Relaxed point defects in Ti5NbC4 (C2/m)

Each is one defect in a periodic cell, named by the atoms that it adds and removes. Nearby atoms may have rearranged, and its site needn't be the most stable one. Unless it was free, the lattice is the bulk crystal's, which may come from another functional.

O in place of one C atom (C35Nb9OTi45, net moment 0.1 μB), relaxed in r2SCAN:
90
Lattice="0 -9.316 0 -8.2203 4.658 5.9705 -28.1647 0 5.9918" pbc="T T T"
Ti -0.004 -9.314 0.001
Ti -2.496 -7.759 1.064
Ti -2.502 -4.657 1.071
Ti -2.496 -1.554 1.064
Ti -5.008 -6.21 2.109
Ti -5.008 -3.103 2.109
Ti -5.008 0.001 2.112
C -9.575 -7.76 2.426
C -9.59 -4.656 2.42
C -9.575 -1.553 2.426
Nb -7.44 -4.656 2.984
Nb -7.434 -1.553 2.995
Nb -7.434 1.556 2.995
Nb -14.093 -6.27 3.067
Nb -14.093 -3.043 3.067
C -5.293 -4.657 3.547
C -11.951 -6.204 3.552
C -11.951 -3.109 3.552
C -5.29 -1.554 3.556
C -11.937 0.002 3.556
C -5.29 1.557 3.556
Ti -16.51 -7.767 3.873
Ti -9.864 -6.206 3.867
Ti -16.5 -4.656 3.881
Ti -9.864 -3.106 3.867
Ti -16.51 -1.546 3.873
Ti -9.857 0.002 3.867
C -14.436 -4.656 4.543
C -7.795 -3.104 4.544
C -7.796 0.002 4.544
C -7.795 3.107 4.544
C -21.089 -6.207 4.555
C -21.089 -3.106 4.555
C -14.442 -1.559 4.557
C -21.102 0.002 4.589
C -14.442 1.563 4.557
Ti -19.004 -6.207 4.912
Ti -12.366 -4.656 4.916
Ti -19.004 -3.106 4.912
Ti -12.345 -1.546 4.916
Ti -19.017 0.002 4.92
Ti -12.345 1.549 4.916
Ti -21.497 -7.705 5.945
Ti -21.498 -1.608 5.945
Ti -21.51 -4.656 5.985
Ti -14.873 -3.102 6
Ti -8.219 -1.551 5.969
Ti -14.863 0.002 5.967
Ti -8.219 1.554 5.969
Ti -14.873 3.105 6
Ti -17.371 -4.656 7.044
Ti -17.374 -1.553 7.041
Ti -17.374 1.556 7.041
Ti -24.01 -6.218 7.051
Ti -24.01 -3.095 7.051
Ti -23.993 0.002 7.073
C -28.582 -7.76 7.415
C -21.937 -6.226 7.417
C -28.586 -4.656 7.421
C -15.291 -4.656 7.402
C -21.937 -3.087 7.417
C -28.582 -1.553 7.415
C -15.294 -1.55 7.406
O -21.941 0.002 7.409
C -15.294 1.553 7.406
Ti -26.525 -4.656 8.093
Ti -19.878 -3.1 8.086
Ti -26.516 -1.548 8.09
Ti -19.882 0.002 8.089
Ti -26.516 1.552 8.09
Ti -19.878 3.103 8.086
C -31.089 -6.21 8.412
C -24.44 -4.656 8.398
C -31.089 -3.103 8.412
C -24.428 -1.547 8.408
C -31.089 0.001 8.404
C -24.428 1.55 8.408
Nb -28.942 -6.21 8.96
Nb -22.296 -4.656 8.957
Nb -28.942 -3.103 8.96
Nb -28.948 0.002 8.976
C -26.807 -3.103 9.531
C -26.804 0.002 9.529
C -26.807 3.106 9.531
Ti -31.374 -4.657 9.861
Ti -31.371 -1.551 9.851
Ti -31.371 1.553 9.851
Ti -33.879 -3.112 10.9
Ti -33.882 0.001 10.896
Ti -33.879 3.115 10.9

Cu in place of one Ti atom (C36CuNb9Ti44, net moment 1 μB), relaxed in r2SCAN:
90
Lattice="0 -9.316 0 -8.2203 4.658 5.9705 -28.1647 0 5.9918" pbc="T T T"
Ti -2.524 -7.758 1.075
Ti -2.514 -4.658 1.082
Ti -2.524 -1.558 1.075
Ti -5.01 -6.212 2.14
Ti -5.01 -3.104 2.14
Ti -5.008 0 2.131
C -9.569 -7.765 2.411
C -9.566 -4.658 2.422
C -9.569 -1.551 2.411
Nb -7.44 -4.658 2.997
Nb -7.43 -1.553 2.993
Nb -7.43 1.553 2.993
C -11.938 -6.211 3.544
C -11.938 -3.105 3.544
C -5.302 -4.658 3.591
C -5.297 -1.56 3.58
C -11.939 0 3.55
C -5.297 1.56 3.58
Ti -16.484 -4.658 3.809
Ti -16.506 -7.771 3.871
Ti -9.858 -6.217 3.859
Ti -9.858 -3.099 3.859
Ti -16.506 -1.545 3.871
Ti -9.859 0 3.857
C -14.453 -4.658 4.526
C -7.801 -3.105 4.547
C -14.447 -1.558 4.544
C -7.8 0 4.548
C -14.447 1.558 4.544
C -7.801 3.105 4.547
C -21.084 -6.209 4.561
C -21.084 -3.107 4.561
C -21.098 0 4.561
Ti -19.015 -6.207 4.908
Ti -12.358 -4.658 4.908
Ti -19.015 -3.109 4.908
Ti -12.36 -1.548 4.909
Ti -19.029 0 4.917
Ti -12.36 1.548 4.909
Ti -21.524 -4.658 5.979
Ti -8.273 -4.658 5.97
Ti -14.848 -3.106 5.979
Ti -8.231 -1.557 5.969
Ti -21.56 -1.534 5.984
Ti -14.845 0 5.986
Ti -21.56 1.534 5.984
Ti -8.231 1.557 5.969
Ti -14.848 3.106 5.979
Ti -24.009 -6.226 7.043
Ti -17.353 -4.658 7.032
Ti -24.009 -3.09 7.043
Ti -17.349 -1.55 7.038
Ti -17.349 1.55 7.038
Cu -24.01 0 7.051
C -28.605 -7.764 7.417
C -21.941 -6.222 7.409
C -28.597 -4.658 7.419
C -15.279 -4.658 7.404
C -21.941 -3.094 7.409
C -28.605 -1.552 7.417
C -15.275 -1.552 7.412
C -21.89 0 7.389
C -15.275 1.552 7.412
Ti -26.531 -4.658 8.093
Ti -19.876 -3.102 8.081
Ti -26.511 -1.54 8.074
Ti -19.854 0 8.081
Ti -26.511 1.54 8.074
Ti -19.876 3.102 8.081
C -31.099 -6.205 8.431
C -24.447 -4.658 8.391
C -31.099 -3.111 8.431
C -24.453 -1.571 8.391
C -31.097 0 8.422
C -24.453 1.571 8.391
Nb -22.308 -4.658 8.962
Nb -28.956 -3.1 8.974
Nb -22.294 -1.542 8.954
Nb -28.952 0 8.967
Nb -22.294 1.542 8.954
Nb -28.956 3.1 8.974
C -26.81 -3.104 9.532
C -26.796 0 9.513
C -26.81 3.104 9.532
Ti -31.387 -4.658 9.884
Ti -31.373 -1.547 9.87
Ti -31.373 1.547 9.87
Ti -33.898 -3.119 10.937
Ti -33.891 0 10.913
Ti -33.898 3.119 10.937

Cu in place of one Nb atom (C36CuNb8Ti45, net moment 0.8 μB), relaxed in r2SCAN:
90
Lattice="0 -9.316 0 -8.2203 4.658 5.9705 -28.1647 0 5.9918" pbc="T T T"
Ti -2.405 -7.798 1.072
Ti -2.462 -4.656 1.058
Ti -2.405 -1.516 1.072
Ti -4.984 -6.22 2.102
Ti -4.984 -3.094 2.102
Ti -5.006 0.001 2.095
C -9.57 -7.763 2.42
C -9.567 -4.657 2.43
C -9.571 -1.553 2.419
Nb -7.424 -7.762 2.98
Nb -14.087 -6.21 3.007
Nb -7.42 -4.657 2.985
Nb -14.087 -3.103 3.007
Nb -7.424 -1.552 2.98
Nb -14.091 0.002 3.001
C -5.279 -4.657 3.537
C -5.274 -1.547 3.54
C -5.274 1.55 3.54
C -11.94 -6.21 3.568
C -11.94 -3.104 3.568
C -11.944 0.001 3.557
Ti -16.527 -7.751 3.885
Ti -9.851 -6.212 3.867
Ti -16.506 -4.655 3.894
Ti -9.851 -3.103 3.867
Ti -16.526 -1.56 3.885
Ti -9.856 0.001 3.861
C -7.78 -3.103 4.534
C -7.783 0 4.535
C -7.779 3.104 4.534
C -21.128 -6.236 4.59
C -14.443 -4.656 4.553
C -21.127 -3.076 4.591
C -14.447 -1.549 4.555
C -21.106 0.002 4.56
C -14.447 1.553 4.555
Ti -19.104 -6.174 4.914
Ti -12.375 -4.657 4.92
Ti -19.103 -3.135 4.915
Ti -12.372 -1.551 4.916
Ti -19.049 0.003 4.926
Ti -12.372 1.553 4.916
Ti -14.864 -6.205 5.979
Ti -21.548 -4.657 5.96
Ti -14.864 -3.107 5.979
Ti -21.547 -1.534 5.999
Ti -28.128 0.002 6.018
Ti -14.865 0.002 5.978
Ti -21.548 1.537 6
Ti -17.358 -4.658 7.037
Ti -17.359 -1.552 7.041
Ti -17.359 1.552 7.041
Ti -24.031 -6.21 7.065
Ti -24.031 -3.101 7.065
Ti -24.037 0.002 7.069
C -28.548 -7.735 7.385
C -21.952 -6.211 7.422
C -28.569 -4.656 7.418
C -15.289 -4.657 7.403
C -21.951 -3.102 7.423
C -28.549 -1.578 7.385
C -15.284 -1.55 7.401
C -21.948 0.001 7.421
C -15.285 1.553 7.401
Ti -26.532 -4.655 8.116
Ti -19.88 -3.103 8.089
Ti -26.561 -1.526 8.129
Ti -19.875 0.001 8.095
Ti -26.56 1.532 8.128
Ti -19.88 3.104 8.089
C -31.075 -6.223 8.382
C -24.451 -4.655 8.42
C -31.075 -3.09 8.382
C -24.457 -1.545 8.419
C -31.093 0.002 8.36
C -24.457 1.551 8.419
Nb -28.948 -3.076 8.974
Cu -28.953 -0.001 8.991
Nb -28.948 3.079 8.974
C -26.821 -3.088 9.565
C -26.805 0.003 9.589
C -26.821 3.094 9.565
Ti -31.364 -4.657 9.832
Ti -31.337 -1.528 9.82
Ti -31.337 1.531 9.821
Ti -33.866 -3.103 10.884
Ti -33.859 0.001 10.881
Ti -33.865 3.105 10.885
Ti -36.349 -1.533 11.949
Ti -36.349 1.536 11.948

Cu in place of one C atom (C35CuNb9Ti45, net moment 0.5 μB), relaxed in r2SCAN:
90
Lattice="0 -9.316 0 -8.2203 4.658 5.9705 -28.1647 0 5.9918" pbc="T T T"
Ti -0.001 -6.202 0.002
Ti -0.001 -3.114 0.002
Ti -2.496 -7.751 1.055
Ti -2.509 -4.658 1.096
Ti -2.496 -1.565 1.055
Ti -4.998 -6.201 2.129
Ti -4.998 -3.115 2.129
Ti -5.003 0 2.1
C -9.568 -7.764 2.428
C -9.561 -4.658 2.442
C -9.568 -1.552 2.428
Nb -7.432 -4.658 2.992
Nb -7.431 -1.547 2.991
Nb -7.431 1.547 2.991
Nb -14.092 -6.275 3.089
Nb -14.092 -3.041 3.089
C -5.286 -1.545 3.545
C -5.286 1.545 3.545
C -11.941 -6.21 3.561
C -5.284 -4.658 3.584
C -11.941 -3.106 3.561
C -11.933 0 3.565
Ti -16.516 -7.784 3.882
Ti -9.858 -6.218 3.881
Ti -16.504 -4.658 3.883
Ti -9.858 -3.098 3.881
Ti -16.516 -1.532 3.882
Ti -9.855 0 3.874
C -21.074 -6.156 4.511
C -14.456 -4.658 4.546
C -21.074 -3.16 4.511
C -7.804 -3.102 4.543
C -7.794 0 4.54
C -7.804 3.102 4.543
C -14.444 -1.557 4.562
C -21.087 0 4.628
C -14.444 1.557 4.562
Ti -18.987 -6.194 4.906
Ti -12.365 -4.658 4.907
Ti -18.987 -3.122 4.906
Ti -12.337 -1.544 4.932
Ti -19.017 0 4.936
Ti -12.337 1.544 4.932
Ti -21.374 -7.554 5.889
Ti -21.374 -1.762 5.889
Ti -21.508 -4.658 5.985
Ti -14.856 -3.108 6.005
Ti -28.115 0 6.005
Ti -14.849 0 5.986
Ti -14.856 3.108 6.005
Ti -17.364 -4.658 7.047
Ti -24.533 0 7.009
Cu -22.24 0 7.022
Ti -24.01 -6.263 7.056
Ti -24.01 -3.053 7.056
Ti -17.352 -1.557 7.051
Ti -17.352 1.557 7.051
C -28.585 -7.75 7.411
C -21.926 -6.216 7.41
C -28.588 -4.658 7.42
C -15.289 -4.658 7.406
C -21.926 -3.1 7.41
C -28.585 -1.566 7.411
C -15.283 -1.552 7.413
C -15.283 1.552 7.413
Ti -26.522 -4.658 8.096
Ti -19.868 -3.099 8.103
Ti -26.537 -1.582 8.105
Ti -19.8 0 8.122
Ti -26.537 1.582 8.105
Ti -19.868 3.099 8.103
C -31.088 -6.206 8.434
C -24.437 -4.658 8.38
C -31.088 -3.11 8.434
C -24.457 -1.558 8.446
C -31.088 0 8.38
C -24.457 1.558 8.446
Nb -28.938 0 8.944
Nb -28.942 -6.201 8.96
Nb -22.291 -4.658 8.954
Nb -28.942 -3.115 8.96
C -26.805 0 9.53
C -26.807 -3.12 9.55
C -26.807 3.12 9.55
Ti -31.373 -1.537 9.836
Ti -31.373 1.537 9.836
Ti -31.358 -4.658 9.934
Ti -33.914 -3.079 10.893
Ti -33.874 0 10.893
Ti -33.914 3.079 10.893
